Relaxed surfaces of HfSn2O6 (Pnnm)

Miller indices refer to the conventional cell with roughly a = 14.4 Å, b = 4.8 Å, c = 3.2 Å. A slab's termination, or an adsorbate's site, needn't be the most stable one. Unless it was free, the lattice is the bulk crystal's, which may come from another functional.

A (310) slab (8 Hf, 48 O and 16 Sn atoms), relaxed in r2SCAN:
72
Lattice="3.202 0 0 0 20.3376 0 0 0 27.8361" pbc="T T F"
O 0 0.031 7.39
O 0 13.533 7.438
O 0 6.785 7.455
Hf 1.601 6.783 8.58
Sn 1.601 13.578 8.599
Sn 1.601 20.325 8.552
O 1.601 2.116 8.728
O 1.601 4.633 8.687
O 1.601 8.929 8.701
O 1.601 11.445 8.743
O 1.601 15.693 8.725
O 1.601 18.218 8.721
Sn 0 3.371 8.997
Sn 0 10.194 9.013
Hf 0 16.952 9.039
O 0 20.327 10.042
O 0 6.776 10.084
O 0 13.582 10.061
O 0 3.398 10.983
O 0 10.162 11.001
O 0 16.952 10.995
Hf 0 0.006 12.063
Sn 0 6.76 12.082
Sn 0 13.578 12.077
O 1.601 1.33 12.187
O 1.601 5.44 12.228
O 1.601 8.093 12.223
O 1.601 12.252 12.188
O 1.601 14.915 12.196
O 1.601 18.993 12.195
Sn 1.601 3.392 12.343
Hf 1.601 10.163 12.375
Sn 1.601 16.954 12.389
O 0 3.381 13.613
O 0 16.944 13.644
O 0 10.176 13.657
O 0 0.011 14.223
O 0 6.786 14.192
O 0 13.553 14.179
Sn 1.601 6.776 15.447
Sn 1.601 0 15.493
Hf 1.601 13.566 15.461
O 1.601 2.062 15.649
O 1.601 4.737 15.641
O 1.601 8.815 15.64
O 1.601 11.477 15.648
O 1.601 15.636 15.613
O 1.601 18.29 15.608
Hf 0 3.386 15.773
Sn 0 10.152 15.759
Sn 0 16.97 15.754
O 0 6.777 16.841
O 0 13.568 16.835
O 0 20.332 16.853
O 0 3.403 17.794
O 0 10.148 17.775
O 0 16.953 17.752
Sn 0 0.021 18.839
Hf 0 6.778 18.797
Sn 0 13.536 18.823
O 1.601 1.276 19.108
O 1.601 5.512 19.115
O 1.601 8.036 19.111
O 1.601 12.284 19.093
O 1.601 14.8 19.135
O 1.601 19.097 19.149
Sn 1.601 10.152 19.237
Sn 1.601 3.405 19.284
Hf 1.601 16.947 19.256
O 0 3.361 20.446
O 0 10.196 20.398
O 0 16.945 20.381

A (100) slab (2 Hf, 12 O and 4 Sn atoms), relaxed in r2SCAN with the first 8 atoms held:
18
Lattice="3.202 0 0 0 4.7953 0 0 0 28.8379" pbc="T T F"
O 0 3.34 11.779
O 1.601 0.942 12.287
Sn 0 0.015 13.218
O 1.601 3.879 14.15
O 0 1.462 14.688
Hf 1.601 2.398 15.627
O 0 3.333 16.566
O 1.601 0.916 17.104
O 1.601 0.669 7.474
Hf 0 0.093 8.468
O 1.601 3.693 9.308
O 0 1.406 9.959
Sn 1.601 2.419 10.852
Sn 0 4.778 18.035
O 1.601 3.81 18.936
O 0 1.339 19.557
Sn 1.601 2.443 20.43
O 0 3.033 21.469

A (110) slab (6 Hf, 36 O and 12 Sn atoms), relaxed in r2SCAN:
54
Lattice="3.202 0 0 0 15.1544 0 0 0 32.5478" pbc="T T F"
O 0 1.775 7.397
Sn 1.601 1.579 8.591
O 1.601 3.511 9.397
O 0 0.973 9.83
Sn 0 4.499 10.288
O 0 8.189 10.526
O 1.601 5.754 10.554
O 1.601 14 11.183
Hf 1.601 7.682 11.533
Hf 0 15.043 11.669
O 0 3.67 12.066
O 1.601 1.231 12.324
O 1.601 9.628 12.493
O 0 7.016 12.874
Sn 1.601 2.98 13.26
Sn 0 10.616 13.313
O 0 14.201 13.647
O 1.601 11.831 13.726
O 1.601 4.855 14.148
O 0 2.481 14.441
Sn 0 6.068 14.667
Sn 1.601 13.656 14.803
O 0 9.684 15.079
O 1.601 7.258 15.333
O 1.601 0.331 15.706
O 0 12.958 15.952
Hf 0 1.517 16.274
Hf 1.601 9.095 16.274
O 0 5.231 16.596
O 1.601 2.704 16.842
O 1.601 10.931 17.215
O 0 8.505 17.469
Sn 1.601 4.533 17.744
Sn 0 12.121 17.881
O 0 0.554 18.107
O 1.601 13.335 18.399
O 1.601 6.358 18.822
O 0 3.988 18.901
Sn 0 7.573 19.234
Sn 1.601 0.055 19.288
O 0 11.173 19.673
O 1.601 8.561 20.054
O 1.601 1.803 20.223
O 0 14.519 20.482
Hf 0 3.146 20.879
Hf 1.601 10.507 21.015
O 1.601 4.189 21.364
O 0 10 22.022
O 1.601 12.435 21.993
Sn 0 13.69 22.26
O 0 2.061 22.718
O 1.601 14.678 23.151
Sn 1.601 1.456 23.957
O 0 1.26 25.151
